Relaxed crystal structures

W2NCl9 (P21/c), relaxed in r2SCAN+rVV10:
{"group": "P2_1/c", "cell": {"a": 8.426, "b": 16.747, "c": 11.853, "beta": 134.98}, "sites": [["W", "4e", 0.1962, 0.0914, 0.1497], ["W", "4e", 0.1921, 0.188, 0.6507], ["N", "4e", 0.1916, 0.1947, 0.1466], ["Cl", "4e", -0.0062, 0.5734, 0.2795], ["Cl", "4e", -0.0008, 0.6964, 0.7783], ["Cl", "4e", 0.1421, 0.6902, 0.1129], ["Cl", "4e", 0.1592, 0.5752, 0.6221], ["Cl", "4e", 0.202, 0.0518, 0.6651], ["Cl", "4e", 0.3594, 0.0737, 0.0584], ["Cl", "4e", 0.3787, 0.1899, 0.5754], ["Cl", "4e", 0.4734, 0.6988, 0.5872], ["Cl", "4e", 0.4705, 0.5695, 0.095]]}
